Relaxed structures from a DFT study of the fcc Rh(111) / Si-terminated fluorite NiSi2(111) junction

They can include metastable forms and reference structures, such as a clean host or a free molecule. Learned potentials proposed many of the starting structures, and made any amorphous part.

The stack (Ni28Rh65Si56), relaxed in r2SCAN under constraints:
149
Lattice="9.8832 0 0 -4.9416 8.5591 0 0 0 36" pbc="T T F"
Rh 5.702 0.219 6.5
Rh 3.041 0.878 6.5
Rh 0.38 1.536 6.5
Rh 7.602 2.195 6.5
Rh 4.942 2.853 6.5
Rh 2.281 3.511 6.5
Rh -0.38 4.17 6.5
Rh 6.842 4.828 6.5
Rh 4.181 5.487 6.5
Rh 1.52 6.145 6.5
Rh -1.14 6.803 6.5
Rh -3.801 7.462 6.5
Rh 3.421 8.12 6.5
Rh 1.52 0.439 8.671
Rh 8.743 1.097 8.671
Rh 6.082 1.756 8.671
Rh 3.421 2.414 8.671
Rh 0.76 3.072 8.671
Rh -1.901 3.731 8.671
Rh 5.322 4.389 8.671
Rh 2.661 5.048 8.671
Rh 0 5.706 8.671
Rh -2.661 6.364 8.671
Rh 4.561 7.023 8.671
Rh 1.901 7.681 8.671
Rh -0.76 8.34 8.671
Rh 0.008 0.004 10.844
Rh 7.244 0.677 10.803
Rh 4.546 1.331 10.795
Rh 1.892 1.98 10.843
Rh -0.761 2.625 10.844
Rh 6.458 3.295 10.82
Rh 3.805 3.953 10.82
Rh 1.144 4.582 10.803
Rh -1.525 5.247 10.796
Rh 5.701 5.92 10.82
Rh 3.06 6.59 10.796
Rh 0.38 7.242 10.767
Rh -2.307 7.911 10.803
Rh 5.708 0.244 12.878
Rh 1.537 6.125 12.878
Rh -1.165 6.796 12.878
Rh 3.006 0.873 13.006
Rh 7.614 2.209 13.037
Rh 4.928 2.877 12.989
Rh 2.287 3.49 13.037
Rh -0.36 4.141 13.008
Rh 6.825 4.804 12.989
Rh 4.208 5.484 12.989
Rh -3.822 7.464 13.037
Rh 3.433 8.15 13.007
Rh 0.378 1.534 13.115
Rh 0.029 5.776 15.023
Rh 1.824 7.669 15.022
Rh -0.714 8.279 15.02
Rh 6.008 1.743 15.08
Rh 2.687 5.113 15.078
Rh -2.617 6.306 15.077
Rh 3.476 2.36 15.246
Rh -1.881 3.805 15.247
Rh 4.487 6.998 15.248
Rh 1.577 0.35 15.407
Rh 8.638 1.089 15.409
Rh 0.808 3.164 15.408
Rh 5.324 4.385 16.326
Si 6.938 2.633 16.972
Si 3.004 3.869 16.974
Si 6.034 6.654 16.974
Si 3.739 0.456 17.053
Si 0.382 1.533 17.075
Si -0.365 4.972 17.052
Si 2.718 7.722 17.05
Ni 0.383 7.235 17.719
Ni 4.62 2.363 17.904
Ni -2.456 4.782 17.907
Ni 3.927 6.006 17.906
Ni 8.197 1.107 18.073
Ni 1.052 3.535 18.072
Ni -3.157 8.509 18.071
Si 6.016 0.692 18.612
Si 1.784 5.63 18.614
Si -1.709 6.826 18.612
Si 5.325 4.383 18.729
Si 2.515 1.971 18.777
Si -1.063 3.154 18.779
Si 4.642 8.024 18.779
Si 0.385 7.236 20.072
Si 4.638 2.354 20.183
Si -2.455 4.799 20.185
Si 3.915 5.994 20.184
Si 8.15 1.11 20.297
Si 1.082 3.575 20.297
Si -3.133 8.464 20.296
Ni 6.011 0.697 21.034
Ni 1.792 5.633 21.034
Ni -1.707 6.819 21.033
Ni 2.524 1.951 21.108
Ni -1.048 3.172 21.109
Ni 5.326 4.383 21.083
Ni 4.621 8.026 21.109
Si 3.921 0.295 21.868
Si 0.385 1.53 21.862
Si 6.72 2.743 21.865
Si 3.209 3.997 21.866
Si -0.314 5.211 21.868
Si 6.05 6.41 21.866
Si 2.488 7.645 21.868
Si 6.033 0.717 23.393
Si 2.504 1.94 23.393
Si -1.026 3.163 23.393
Si 5.328 4.385 23.393
Si 1.798 5.608 23.393
Si -1.732 6.831 23.393
Si 4.622 8.054 23.393
Ni 3.916 0.31 24.208
Ni 0.386 1.532 24.208
Ni 6.739 2.755 24.208
Ni 3.21 3.978 24.208
Ni -0.32 5.201 24.208
Ni 6.033 6.423 24.208
Ni 2.504 7.646 24.208
Si 8.151 1.125 25.023
Si 4.622 2.348 25.023
Si 1.092 3.57 25.023
Si -2.438 4.793 25.023
Si 3.916 6.016 25.023
Si 0.386 7.238 25.023
Si -3.144 8.461 25.023
Si 3.916 0.31 26.548
Si 0.386 1.532 26.548
Si 6.739 2.755 26.548
Si 3.21 3.978 26.548
Si -0.32 5.201 26.548
Si 6.033 6.423 26.548
Si 2.504 7.646 26.548
Ni 8.151 1.125 27.363
Ni 4.622 2.348 27.363
Ni 1.092 3.57 27.363
Ni -2.438 4.793 27.363
Ni 3.916 6.016 27.363
Ni 0.386 7.238 27.363
Ni -3.144 8.461 27.363
Si 6.033 0.717 28.178
Si 2.504 1.94 28.178
Si -1.026 3.163 28.178
Si 5.328 4.385 28.178
Si 1.798 5.608 28.178
Si -1.732 6.831 28.178
Si 4.622 8.054 28.178

The stack (Ni28Rh65Si56), relaxed in r2SCAN under constraints:
149
Lattice="9.8832 0 0 -4.9416 8.5591 0 0 0 36" pbc="T T F"
Rh 5.702 0.219 6.5
Rh 3.041 0.878 6.5
Rh 0.38 1.536 6.5
Rh 7.602 2.195 6.5
Rh 4.942 2.853 6.5
Rh 2.281 3.511 6.5
Rh -0.38 4.17 6.5
Rh 6.842 4.828 6.5
Rh 4.181 5.487 6.5
Rh 1.52 6.145 6.5
Rh -1.14 6.803 6.5
Rh -3.801 7.462 6.5
Rh 3.421 8.12 6.5
Rh 1.52 0.439 8.671
Rh 8.743 1.097 8.671
Rh 6.082 1.756 8.671
Rh 3.421 2.414 8.671
Rh 0.76 3.072 8.671
Rh -1.901 3.731 8.671
Rh 5.322 4.389 8.671
Rh 2.661 5.048 8.671
Rh 0 5.706 8.671
Rh -2.661 6.364 8.671
Rh 4.561 7.023 8.671
Rh 1.901 7.681 8.671
Rh -0.76 8.34 8.671
Rh -0.012 0.021 10.815
Rh 7.222 0.678 10.829
Rh 4.563 1.306 10.815
Rh 1.883 1.965 10.829
Rh 6.485 3.293 10.815
Rh 3.794 3.928 10.773
Rh 1.127 4.588 10.815
Rh -1.505 5.258 10.83
Rh 5.723 5.932 10.774
Rh 3.024 6.601 10.773
Rh 0.369 7.246 10.816
Rh -2.273 7.909 10.817
Rh -0.761 2.634 10.871
Rh 4.18 5.487 12.843
Rh 4.956 2.841 12.925
Rh 1.5 6.136 12.925
Rh -3.803 7.481 12.926
Rh 5.676 0.219 13.005
Rh 3.051 0.857 13.006
Rh 2.269 3.478 12.978
Rh 6.873 4.835 12.979
Rh -1.131 6.824 13.006
Rh 3.395 8.145 12.979
Rh 0.371 1.53 13.099
Rh 7.598 2.203 13.1
Rh -0.375 4.167 13.099
Rh 5.277 4.442 15.021
Rh 2.725 5.056 15.019
Rh 4.533 6.96 15.021
Rh 3.464 2.435 15.092
Rh -2.703 6.394 15.092
Rh 1.892 7.631 15.091
Rh 1.473 0.368 15.253
Rh 6.041 1.829 15.253
Rh 0.081 5.702 15.254
Rh 8.688 1.022 15.417
Rh 0.847 3.066 15.417
Rh -1.943 3.811 15.417
Rh -0.762 8.341 16.323
Si 6.482 0.306 16.985
Si 2.571 1.511 16.985
Si -1.457 6.084 16.986
Si -0.762 2.633 17.105
Si 5.757 3.711 17.064
Si 1.856 5.011 17.064
Si 4.932 7.737 17.065
Ni 4.181 5.488 17.737
Ni 4.882 1.803 17.922
Ni 0.64 6.723 17.922
Ni -2.863 7.938 17.924
Ni 8.453 0.627 18.08
Ni 1.311 3.058 18.08
Ni -2.164 4.217 18.081
Si 3.487 3.471 18.626
Si 6.274 5.896 18.626
Si 2.781 7.097 18.626
Si -0.761 8.341 18.739
Si 0.686 1.01 18.787
Si 6.991 2.194 18.786
Si -0.077 4.702 18.786
Si 4.18 5.487 20.089
Si 4.867 1.81 20.199
Si 0.652 6.732 20.198
Si -2.862 7.922 20.199
Si 8.425 0.589 20.307
Si 1.358 3.053 20.307
Si -2.184 4.26 20.307
Ni 3.495 3.468 21.05
Ni 6.273 5.902 21.05
Ni 2.775 7.09 21.05
Ni 0.672 0.992 21.12
Ni 6.984 2.213 21.12
Ni -0.055 4.697 21.12
Ni -0.761 8.34 21.1
Si 6.3 0.166 21.879
Si 2.787 1.421 21.879
Si -0.76 2.633 21.874
Si 5.586 3.867 21.883
Si 2.077 5.078 21.883
Si -1.484 6.312 21.88
Si 4.881 7.512 21.883
Si 0.652 1 23.408
Si 7.006 2.222 23.408
Si 3.476 3.445 23.408
Si -0.054 4.668 23.408
Si 6.3 5.89 23.408
Si 2.77 7.113 23.408
Si -0.76 8.336 23.408
Ni 6.3 0.184 24.223
Ni 2.77 1.407 24.223
Ni -0.76 2.63 24.223
Ni 5.594 3.853 24.223
Ni 2.064 5.075 24.223
Ni -1.466 6.298 24.223
Ni 4.888 7.521 24.223
Si 8.418 0.592 25.038
Si 4.888 1.815 25.038
Si 1.358 3.037 25.038
Si -2.172 4.26 25.038
Si 4.182 5.483 25.038
Si 0.652 6.706 25.038
Si -2.878 7.928 25.038
Si 6.3 0.184 26.563
Si 2.77 1.407 26.563
Si -0.76 2.63 26.563
Si 5.594 3.853 26.563
Si 2.064 5.075 26.563
Si -1.466 6.298 26.563
Si 4.888 7.521 26.563
Ni 8.418 0.592 27.378
Ni 4.888 1.815 27.378
Ni 1.358 3.037 27.378
Ni -2.172 4.26 27.378
Ni 4.182 5.483 27.378
Ni 0.652 6.706 27.378
Ni -2.878 7.928 27.378
Si 0.652 1 28.193
Si 7.006 2.222 28.193
Si 3.476 3.445 28.193
Si -0.054 4.668 28.193
Si 6.3 5.89 28.193
Si 2.77 7.113 28.193
Si -0.76 8.336 28.193

The stack (Ni28Rh65Si56), relaxed in r2SCAN under constraints:
149
Lattice="9.8832 0 0 -4.9416 8.5591 0 0 0 36" pbc="T T F"
Rh 5.702 0.219 6.5
Rh 3.041 0.878 6.5
Rh 0.38 1.536 6.5
Rh 7.602 2.195 6.5
Rh 4.942 2.853 6.5
Rh 2.281 3.511 6.5
Rh -0.38 4.17 6.5
Rh 6.842 4.828 6.5
Rh 4.181 5.487 6.5
Rh 1.52 6.145 6.5
Rh -1.14 6.803 6.5
Rh -3.801 7.462 6.5
Rh 3.421 8.12 6.5
Rh 1.52 0.439 8.671
Rh 8.743 1.097 8.671
Rh 6.082 1.756 8.671
Rh 3.421 2.414 8.671
Rh 0.76 3.072 8.671
Rh -1.901 3.731 8.671
Rh 5.322 4.389 8.671
Rh 2.661 5.048 8.671
Rh 0 5.706 8.671
Rh -2.661 6.364 8.671
Rh 4.561 7.023 8.671
Rh 1.901 7.681 8.671
Rh -0.76 8.34 8.671
Rh 0.002 0.016 10.786
Rh 7.2 0.682 10.797
Rh 4.561 1.316 10.825
Rh 1.896 1.972 10.818
Rh -0.77 2.646 10.835
Rh 6.461 3.296 10.817
Rh 3.79 3.919 10.797
Rh 1.134 4.594 10.835
Rh -1.506 5.268 10.835
Rh 5.714 5.914 10.786
Rh 3.024 6.578 10.786
Rh 0.383 7.239 10.817
Rh -2.25 7.906 10.798
Rh 4.181 5.463 12.866
Rh -3.786 7.474 12.866
Rh 3.4 8.128 12.866
Rh 5.656 0.212 12.993
Rh 3.055 0.918 12.993
Rh 0.358 1.574 13.008
Rh 7.601 2.224 13.046
Rh 4.968 2.819 12.992
Rh 2.254 3.496 13.045
Rh 6.883 4.824 13.008
Rh 1.494 6.108 13.007
Rh -1.118 6.788 13.046
Rh -0.382 4.168 13.134
Rh 5.659 5.981 15.009
Rh 3.108 6.59 15.008
Rh 4.911 8.494 15.009
Rh 7.19 0.602 15.069
Rh 3.863 3.951 15.071
Rh -2.315 7.954 15.072
Rh 1.877 1.891 15.271
Rh 6.399 3.349 15.271
Rh 0.46 7.265 15.272
Rh -0.813 2.535 15.441
Rh 1.246 4.613 15.44
Rh -1.58 5.357 15.44
Rh 4.561 1.317 16.344
Si 0.365 0.727 17.05
Si 6.888 1.825 16.982
Si 2.953 3.075 16.98
Si 6.15 5.244 17.049
Si -1.102 7.605 16.983
Si -0.381 4.168 17.097
Si 2.228 6.536 17.05
Ni 4.562 7.024 17.728
Ni 2.457 0.923 17.921
Ni 5.272 3.336 17.92
Ni 1.013 8.25 17.92
Ni -1.047 2.162 18.091
Ni 1.691 4.597 18.09
Ni -1.786 5.75 18.09
Si 8.1 0.067 18.627
Si 3.874 5.007 18.625
Si -3.231 7.436 18.626
Si 4.562 1.317 18.745
Si 1.067 2.547 18.797
Si 7.373 3.728 18.796
Si 0.301 6.236 18.797
Si 4.561 7.022 20.085
Si 2.457 0.9 20.2
Si 5.251 3.346 20.199
Si 1.031 8.262 20.199
Si -1.077 2.124 20.315
Si 1.738 4.589 20.315
Si -1.805 5.794 20.315
Ni 8.095 0.064 21.051
Ni 4.561 1.316 21.098
Ni 1.052 2.528 21.129
Ni 7.365 3.748 21.129
Ni 3.878 5.002 21.051
Ni 0.324 6.231 21.129
Ni -3.231 7.44 21.051
Si 0.317 0.488 21.888
Si 6.679 1.7 21.883
Si 3.169 2.956 21.883
Si -0.38 4.168 21.882
Si 5.967 5.404 21.887
Si 2.459 6.612 21.888
Si -1.105 7.847 21.884
Si 8.092 0.09 23.413
Si 4.562 1.312 23.413
Si 1.032 2.535 23.413
Si 7.386 3.758 23.413
Si 3.856 4.98 23.413
Si 0.326 6.203 23.413
Si -3.204 7.426 23.413
Ni 0.326 0.497 24.228
Ni 6.68 1.72 24.228
Ni 3.15 2.943 24.228
Ni -0.38 4.165 24.228
Ni 5.974 5.388 24.228
Ni 2.444 6.611 24.228
Ni -1.086 7.833 24.228
Si 2.444 0.905 25.043
Si -1.086 2.127 25.043
Si 5.268 3.35 25.043
Si 1.738 4.573 25.043
Si -1.792 5.796 25.043
Si 4.562 7.018 25.043
Si 1.032 8.241 25.043
Si 0.326 0.497 26.568
Si 6.68 1.72 26.568
Si 3.15 2.943 26.568
Si -0.38 4.165 26.568
Si 5.974 5.388 26.568
Si 2.444 6.611 26.568
Si -1.086 7.833 26.568
Ni 2.444 0.905 27.383
Ni -1.086 2.127 27.383
Ni 5.268 3.35 27.383
Ni 1.738 4.573 27.383
Ni -1.792 5.796 27.383
Ni 4.562 7.018 27.383
Ni 1.032 8.241 27.383
Si 8.092 0.09 28.198
Si 4.562 1.312 28.198
Si 1.032 2.535 28.198
Si 7.386 3.758 28.198
Si 3.856 4.98 28.198
Si 0.326 6.203 28.198
Si -3.204 7.426 28.198

The stack (Ni28Rh65Si56), relaxed in r2SCAN under constraints:
149
Lattice="9.8832 0 0 -4.9416 8.5591 0 0 0 36" pbc="T T F"
Rh 5.702 0.219 6.5
Rh 3.041 0.878 6.5
Rh 0.38 1.536 6.5
Rh 7.602 2.195 6.5
Rh 4.942 2.853 6.5
Rh 2.281 3.511 6.5
Rh -0.38 4.17 6.5
Rh 6.842 4.828 6.5
Rh 4.181 5.487 6.5
Rh 1.52 6.145 6.5
Rh -1.14 6.803 6.5
Rh -3.801 7.462 6.5
Rh 3.421 8.12 6.5
Rh 1.52 0.439 8.671
Rh 8.743 1.097 8.671
Rh 6.082 1.756 8.671
Rh 3.421 2.414 8.671
Rh 0.76 3.072 8.671
Rh -1.901 3.731 8.671
Rh 5.322 4.389 8.671
Rh 2.661 5.048 8.671
Rh 0 5.706 8.671
Rh -2.661 6.364 8.671
Rh 4.561 7.023 8.671
Rh 1.901 7.681 8.671
Rh -0.76 8.34 8.671
Rh 7.233 0.648 10.785
Rh 4.549 1.312 10.787
Rh 1.895 1.977 10.829
Rh -0.735 2.64 10.811
Rh 6.463 3.305 10.782
Rh 3.784 3.967 10.815
Rh 1.142 4.609 10.844
Rh -1.511 5.275 10.824
Rh 5.701 5.938 10.818
Rh 3.042 6.576 10.828
Rh 0.374 7.22 10.816
Rh -2.287 7.898 10.82
Rh -4.931 8.554 10.819
Rh 5.718 0.182 12.909
Rh 7.623 2.223 12.895
Rh 4.902 2.861 12.908
Rh 6.855 4.853 12.949
Rh 3.013 0.878 12.969
Rh 0.383 1.551 13.026
Rh 4.166 5.479 13.034
Rh -1.127 6.796 13.031
Rh -3.8 7.463 13.018
Rh 3.437 8.09 12.963
Rh 2.259 3.517 13.064
Rh -0.365 4.187 13.054
Rh 1.529 6.123 13.062
Rh 6.084 1.755 14.969
Rh 8.673 1.085 15.082
Rh -1.981 3.709 15.123
Rh 5.381 4.331 15.101
Rh -0.736 8.41 15.111
Rh 3.475 2.357 15.154
Rh -2.684 6.37 15.239
Rh 1.922 7.758 15.153
Rh 1.519 0.413 15.28
Rh 4.587 7.042 15.272
Rh 0.689 3.03 15.371
Rh 2.729 5.019 15.394
Rh -0.016 5.771 15.38
Si -0.232 0.558 17.039
Si 2.416 3.103 17.024
Si -0.854 4.199 17.022
Si 5.182 5.466 17.034
Si 1.72 6.487 17.027
Si -1.741 7.742 17.025
Si 6.014 1.731 17.176
Ni 7.449 0.076 17.848
Ni 3.87 1.33 17.842
Ni 6.74 3.808 17.82
Ni -3.863 7.437 17.847
Ni 0.397 2.567 18.02
Ni 3.17 5.006 18.046
Ni -0.323 6.2 18.027
Si 1.8 0.911 18.644
Si 8.134 2.148 18.613
Si 4.614 3.363 18.626
Si -2.463 5.8 18.64
Si 0.375 8.262 18.627
Si 3.901 7.054 18.66
Si 1.078 4.588 18.799
Si 7.436 0.106 20.144
Si 3.896 1.328 20.141
Si 6.728 3.784 20.126
Si -3.861 7.443 20.145
Si 0.378 2.55 20.252
Si 3.195 5.005 20.27
Si -0.338 6.219 20.256
Ni 1.793 0.905 21.034
Ni 8.12 2.146 21.01
Ni 4.622 3.356 21.015
Ni -2.472 5.814 21.032
Ni 3.913 7.057 21.04
Ni 0.376 8.276 21.017
Ni 1.075 4.59 21.11
Si 9.549 0.525 21.83
Si 6.02 1.74 21.837
Si 2.502 2.947 21.831
Si -1.06 4.181 21.832
Si 5.31 5.406 21.831
Si 1.788 6.649 21.832
Si -1.743 7.85 21.83
Si 1.782 0.929 23.36
Si 8.135 2.151 23.36
Si 4.606 3.374 23.36
Si 1.076 4.597 23.36
Si -2.454 5.82 23.36
Si 3.9 7.042 23.36
Si 0.37 8.265 23.36
Ni 9.547 0.521 24.175
Ni 6.018 1.744 24.175
Ni 2.488 2.967 24.175
Ni -1.042 4.189 24.175
Ni 5.312 5.412 24.175
Ni 1.782 6.635 24.175
Ni -1.748 7.857 24.175
Si 7.429 0.114 24.99
Si 3.9 1.336 24.99
Si 0.37 2.559 24.99
Si 6.723 3.782 24.99
Si 3.194 5.004 24.99
Si -0.336 6.227 24.99
Si -3.866 7.45 24.99
Si 9.547 0.521 26.515
Si 6.018 1.744 26.515
Si 2.488 2.967 26.515
Si -1.042 4.189 26.515
Si 5.312 5.412 26.515
Si 1.782 6.635 26.515
Si -1.748 7.857 26.515
Ni 7.429 0.114 27.33
Ni 3.9 1.336 27.33
Ni 0.37 2.559 27.33
Ni 6.723 3.782 27.33
Ni 3.194 5.004 27.33
Ni -0.336 6.227 27.33
Ni -3.866 7.45 27.33
Si 1.782 0.929 28.146
Si 8.135 2.151 28.146
Si 4.606 3.374 28.146
Si 1.076 4.597 28.146
Si -2.454 5.82 28.146
Si 3.9 7.042 28.146
Si 0.37 8.265 28.146

The stack (Ni29Rh65Si58), relaxed in r2SCAN under constraints:
152
Lattice="9.8832 0 0 -4.9416 8.5591 0 0 0 36" pbc="T T F"
Rh 5.702 0.219 6.5
Rh 3.041 0.878 6.5
Rh 0.38 1.536 6.5
Rh 7.602 2.195 6.5
Rh 4.942 2.853 6.5
Rh 2.281 3.511 6.5
Rh -0.38 4.17 6.5
Rh 6.842 4.828 6.5
Rh 4.181 5.487 6.5
Rh 1.52 6.145 6.5
Rh -1.14 6.803 6.5
Rh -3.801 7.462 6.5
Rh 3.421 8.12 6.5
Rh 1.52 0.439 8.671
Rh 8.743 1.097 8.671
Rh 6.082 1.756 8.671
Rh 3.421 2.414 8.671
Rh 0.76 3.072 8.671
Rh -1.901 3.731 8.671
Rh 5.322 4.389 8.671
Rh 2.661 5.048 8.671
Rh 0 5.706 8.671
Rh -2.661 6.364 8.671
Rh 4.561 7.023 8.671
Rh 1.901 7.681 8.671
Rh -0.76 8.34 8.671
Rh 7.236 0.657 10.795
Rh 4.554 1.322 10.784
Rh 1.893 1.97 10.782
Rh -0.767 2.625 10.786
Rh 6.447 3.308 10.808
Rh 3.784 3.981 10.814
Rh 1.13 4.617 10.778
Rh -1.542 5.257 10.832
Rh 3.058 6.604 10.826
Rh 0.372 7.233 10.791
Rh -2.284 7.878 10.822
Rh -4.921 8.555 10.841
Rh 5.699 5.934 10.877
Rh 5.707 0.202 12.89
Rh 3.008 0.871 12.924
Rh 7.612 2.203 12.936
Rh 4.913 2.887 12.922
Rh 2.243 3.51 12.936
Rh -0.37 4.153 12.949
Rh 1.517 6.127 12.942
Rh 0.369 1.555 12.986
Rh -1.146 6.786 12.989
Rh 3.448 8.14 13.008
Rh 6.843 4.834 13.072
Rh 4.168 5.502 13.063
Rh -3.804 7.466 13.11
Rh 6.055 1.778 15.007
Rh 3.388 2.418 15.041
Rh -0.752 8.368 15.1
Rh 0.772 3.076 15.185
Rh 0.016 5.656 15.201
Rh 1.935 7.655 15.162
Rh 1.523 0.495 15.311
Rh 8.756 1.151 15.31
Rh -1.857 3.732 15.25
Rh 2.641 4.971 15.255
Rh 5.292 4.392 15.363
Rh -2.62 6.354 15.47
Rh 4.609 7.064 15.502
Si 6.986 0.713 16.86
Si 6.491 3.079 16.872
Si 2.85 6.485 16.949
Si 0.33 7.203 16.854
Si -2.053 8.147 16.979
Ni 4.48 1.543 17.077
Si 2.866 3.385 17.105
Si 0.115 0.732 17.237
Si -0.717 4.557 17.176
Si 5.731 5.806 17.245
Ni 8.454 2.436 18.053
Ni 1.456 4.995 18.122
Ni 2.183 1.334 18.241
Ni 4.931 3.781 18.308
Ni -2.067 6.174 18.267
Ni 4.388 7.361 18.351
Ni 5.711 0.026 18.58
Si 0.706 2.937 18.808
Si 7.116 4.143 19.041
Si 7.873 0.406 19.127
Si 3.559 5.351 19.096
Si -3.429 7.827 19.105
Si 4.313 1.684 19.242
Si 0.032 6.548 19.16
Si -1.364 2.479 20.417
Si 2.173 1.3 20.53
Si 1.456 4.933 20.464
Si 4.983 3.722 20.576
Si -2.067 6.169 20.562
Si 4.311 7.373 20.61
Si 5.701 0.048 20.744
Ni 0.734 2.913 21.319
Ni 7.12 4.111 21.389
Ni 3.56 5.347 21.437
Ni -3.453 7.805 21.443
Ni 7.854 0.466 21.466
Ni 4.269 1.701 21.516
Ni 0.053 6.529 21.474
Si 0.078 0.888 22.223
Si 6.424 2.097 22.242
Si 2.834 3.32 22.228
Si -0.657 4.501 22.233
Si 5.704 5.75 22.21
Si 2.176 6.973 22.24
Si -1.356 8.193 22.249
Si 7.823 0.449 23.759
Si 4.294 1.671 23.759
Si 0.764 2.894 23.759
Si 7.117 4.117 23.759
Si 3.588 5.34 23.759
Si 0.058 6.562 23.759
Si -3.472 7.785 23.759
Ni 0.058 0.856 24.574
Ni 6.412 2.079 24.574
Ni 2.882 3.302 24.574
Ni -0.648 4.524 24.574
Ni 5.706 5.747 24.574
Ni 2.176 6.97 24.574
Ni -1.354 8.193 24.574
Si 5.706 0.041 25.389
Si 2.176 1.264 25.389
Si -1.354 2.487 25.389
Si 5 3.709 25.389
Si 1.47 4.932 25.389
Si -2.06 6.155 25.389
Si 4.294 7.377 25.389
Si 0.058 0.856 26.914
Si 6.412 2.079 26.914
Si 2.882 3.302 26.914
Si -0.648 4.524 26.914
Si 5.706 5.747 26.914
Si 2.176 6.97 26.914
Si -1.354 8.193 26.914
Ni 5.706 0.041 27.729
Ni 2.176 1.264 27.729
Ni -1.354 2.487 27.729
Ni 5 3.709 27.729
Ni 1.47 4.932 27.729
Ni -2.06 6.155 27.729
Ni 4.294 7.377 27.729
Si 7.823 0.449 28.544
Si 4.294 1.671 28.544
Si 0.764 2.894 28.544
Si 7.117 4.117 28.544
Si 3.588 5.34 28.544
Si 0.058 6.562 28.544
Si -3.472 7.785 28.544

The stack (Ni28Rh64Si56), relaxed in r2SCAN under constraints:
148
Lattice="9.8832 0 0 -4.9416 8.5591 0 0 0 36" pbc="T T F"
Rh 5.702 0.219 6.5
Rh 3.041 0.878 6.5
Rh 0.38 1.536 6.5
Rh 7.602 2.195 6.5
Rh 4.942 2.853 6.5
Rh 2.281 3.511 6.5
Rh -0.38 4.17 6.5
Rh 6.842 4.828 6.5
Rh 4.181 5.487 6.5
Rh 1.52 6.145 6.5
Rh -1.14 6.803 6.5
Rh -3.801 7.462 6.5
Rh 3.421 8.12 6.5
Rh 1.52 0.439 8.671
Rh 8.743 1.097 8.671
Rh 6.082 1.756 8.671
Rh 3.421 2.414 8.671
Rh 0.76 3.072 8.671
Rh -1.901 3.731 8.671
Rh 5.322 4.389 8.671
Rh 2.661 5.048 8.671
Rh 0 5.706 8.671
Rh -2.661 6.364 8.671
Rh 4.561 7.023 8.671
Rh 1.901 7.681 8.671
Rh -0.76 8.34 8.671
Rh 0.016 0.005 10.796
Rh 7.222 0.658 10.766
Rh 4.536 1.326 10.798
Rh 1.91 1.976 10.843
Rh -0.739 2.651 10.799
Rh 6.449 3.303 10.795
Rh 3.794 3.957 10.842
Rh 1.136 4.599 10.843
Rh -1.525 5.274 10.827
Rh 5.709 5.926 10.827
Rh 3.044 6.557 10.799
Rh 0.376 7.225 10.796
Rh -2.285 7.893 10.827
Rh 5.668 0.21 12.875
Rh 7.612 2.226 12.874
Rh 3.443 8.093 12.875
Rh 0.397 1.56 13.003
Rh 4.908 2.855 13.001
Rh 6.833 4.849 13.01
Rh 1.532 6.114 13.002
Rh -1.158 6.784 13.011
Rh -3.78 7.455 13.011
Rh 3.019 0.869 13.054
Rh 2.278 3.508 13.097
Rh -0.376 4.188 13.054
Rh 4.195 5.468 13.054
Rh 8.663 1.074 15
Rh 6.135 1.697 14.997
Rh 1.921 7.754 15
Rh -1.968 3.712 15.105
Rh 4.577 7.082 15.106
Rh -0.716 8.29 15.104
Rh 1.473 0.401 15.268
Rh 5.372 4.362 15.265
Rh -0.007 5.761 15.266
Rh 3.478 2.333 15.366
Rh 0.661 3.057 15.369
Rh 2.696 5.134 15.368
Si -0.305 1.156 17.009
Si 5.613 2.432 17.012
Si 2.283 3.505 17.033
Si -1.14 4.685 17.007
Si 5.024 5.881 17.009
Si 1.546 6.92 17.011
Si -1.971 8.499 17.009
Ni 7.226 0.648 17.653
Ni 6.535 4.318 17.843
Ni -0.548 6.773 17.846
Ni -4.076 7.973 17.845
Ni 3.666 1.897 18.018
Ni 0.204 3.106 18.022
Ni 2.982 5.501 18.02
Si 5.142 0.245 18.566
Si 7.92 2.653 18.567
Si -2.657 6.354 18.555
Si 3.674 7.603 18.568
Si 1.585 1.445 18.727
Si 4.415 3.922 18.724
Si 0.855 5.135 18.727
Si 7.228 0.649 20.017
Si 6.537 4.318 20.127
Si -0.546 6.774 20.129
Si -4.073 7.971 20.129
Si 3.705 1.874 20.243
Si 0.169 3.086 20.246
Si 2.987 5.543 20.244
Ni 5.137 0.233 20.98
Ni 7.914 2.667 20.981
Ni -2.656 6.354 20.978
Ni 3.691 7.605 20.981
Ni 1.58 1.439 21.055
Ni 4.426 3.92 21.054
Ni 0.854 5.145 21.055
Si -0.55 1.056 21.813
Si 5.822 2.269 21.813
Si 2.287 3.502 21.807
Si -1.266 4.719 21.799
Si 5.116 5.969 21.799
Si 1.586 7.181 21.813
Si -1.933 8.376 21.799
Si 5.111 0.244 23.333
Si 1.582 1.467 23.333
Si 7.935 2.69 23.333
Si 4.405 3.912 23.333
Si 0.876 5.135 23.333
Si -2.654 6.358 23.333
Si 3.699 7.58 23.333
Ni -0.536 1.059 24.148
Ni 5.817 2.282 24.148
Ni 2.288 3.505 24.148
Ni -1.242 4.727 24.148
Ni 5.111 5.95 24.148
Ni 1.582 7.173 24.148
Ni -1.948 8.396 24.148
Si 7.229 0.652 24.963
Si 3.699 1.874 24.963
Si 0.17 3.097 24.963
Si 6.523 4.32 24.963
Si 2.994 5.543 24.963
Si -0.536 6.765 24.963
Si -4.066 7.988 24.963
Si -0.536 1.059 26.488
Si 5.817 2.282 26.488
Si 2.288 3.505 26.488
Si -1.242 4.727 26.488
Si 5.111 5.95 26.488
Si 1.582 7.173 26.488
Si -1.948 8.396 26.488
Ni 7.229 0.652 27.303
Ni 3.699 1.874 27.303
Ni 0.17 3.097 27.303
Ni 6.523 4.32 27.303
Ni 2.994 5.543 27.303
Ni -0.536 6.765 27.303
Ni -4.066 7.988 27.303
Si 5.111 0.244 28.119
Si 1.582 1.467 28.119
Si 7.935 2.69 28.119
Si 4.405 3.912 28.119
Si 0.876 5.135 28.119
Si -2.654 6.358 28.119
Si 3.699 7.58 28.119
